Relaxed point defects in LaIn5B6O18 (P-3)

Each is one defect in a periodic cell, named by the atoms that it adds and removes. Nearby atoms may have rearranged, and its site needn't be the most stable one. Unless it was free, the lattice is the bulk crystal's, which may come from another functional.

One O vacancy (B24In20La4O71), relaxed in r2SCAN:
119
Lattice="-9.7746 0 0 4.8873 -8.465 0 -14.6619 8.465 15.9938" pbc="T T T"
La -7.153 -4.212 0.012
La -9.664 -0.019 0.02
La -5.154 -0.035 0.029
O -4.692 -4.056 1.255
O -6.226 -2.25 1.339
B -4.926 -2.719 1.415
O -3.913 -1.803 1.357
O -7.355 0.357 1.45
O -6.64 -6.01 1.507
O 0.658 -4.157 1.524
B 2.404 -7.164 1.571
O 1.021 -7.131 1.565
O -1.805 -5.844 1.615
B 0.033 -2.938 1.599
O -1.331 -2.841 1.601
O -9.001 -1.785 1.551
O -1.792 0.109 1.56
B -2.746 -6.811 1.737
In -4.769 -5.837 2.72
In 0.01 -5.696 2.856
In -2.4 -1.457 2.869
In -7.4 -1.393 2.906
O -5.911 -4.305 3.997
O -8.003 -5.485 4.122
B -7.287 -4.305 4.074
O -7.985 -3.104 4.11
O -3.123 -3.088 4.087
O -5.559 -1.261 4.055
B -4.881 -0.058 4.104
O -3.507 -0.05 4.133
O -5.604 1.119 4.083
B -2.415 -4.276 4.178
O -1.033 -4.275 4.155
O -10.433 -1.265 4.164
B -9.789 -0.048 4.196
O -8.405 -0.018 4.194
O -10.488 1.128 4.172
O -3.118 -5.441 4.276
In -9.739 -2.89 5.429
In -4.884 -2.912 5.355
In -12.221 1.369 5.418
In -7.314 1.39 5.455
O -9.063 -4.499 6.714
O -4.21 -4.481 6.718
O -11.523 -2.659 6.692
O -6.627 -2.656 6.662
B -12.223 -1.467 6.687
O -8.696 -1.463 6.707
B -7.316 -1.46 6.686
O -3.829 -1.475 6.668
O -11.538 -0.267 6.708
O -6.627 -0.264 6.685
O -13.974 1.574 6.692
O -9.082 1.59 6.731
B -14.65 2.777 6.721
O -11.156 2.786 6.692
B -9.776 2.782 6.709
O -6.252 2.783 6.741
In -4.88 -0.058 7.972
In -9.777 -0.044 7.978
In -12.198 4.204 7.98
In -7.341 4.202 7.99
B -9.773 -2.858 9.266
O -8.393 -2.859 9.265
B -4.889 -2.853 9.265
O -13.284 -2.841 9.267
O -10.457 -1.657 9.273
O -5.593 -1.666 9.255
O -12.914 0.186 9.261
O -8.029 0.185 9.275
O -15.722 1.364 9.27
B -12.221 1.379 9.261
O -10.841 1.367 9.271
B -7.328 1.377 9.274
O -12.905 2.576 9.256
O -8.015 2.574 9.284
O -15.355 4.417 9.264
O -10.46 4.412 9.273
In -12.207 -1.421 10.545
In -14.654 2.795 10.538
In -7.352 -1.437 10.55
In -9.792 2.775 10.553
O -13.968 -1.208 11.795
O -16.046 -0.044 11.844
B -14.667 -0.022 11.82
O -13.993 1.18 11.838
O -16.391 3.018 11.837
O -11.553 3.013 11.833
O -18.472 4.171 11.812
B -17.095 4.202 11.813
O -13.625 4.211 11.838
B -12.247 4.205 11.83
O -16.429 5.408 11.815
O -11.558 5.403 11.819
O -9.093 -1.201 11.87
O -11.172 -0.019 11.873
B -9.793 -0.011 11.873
O -9.103 1.186 11.879
In -19.538 5.605 13.022
In -17.075 1.402 13.105
In -14.714 5.638 13.129
In -12.273 1.412 13.158
O -20.066 3.991 14.337
O -17.877 5.94 14.324
O -15.401 1.696 14.439
B -19.535 2.734 14.395
B -14.665 2.863 14.415
O -15.331 4.067 14.444
O -20.629 6.785 14.422
B -21.987 6.976 14.371
B -17.159 7.111 14.403
O -17.579 -0.204 14.459
O -12.924 -0.153 14.496
O -10.588 1.641 14.473
O -13.296 2.811 14.453
O -13.065 5.912 14.462
O -15.781 7.011 14.497
O -18.179 2.555 14.568
La -17.213 4.368 15.974
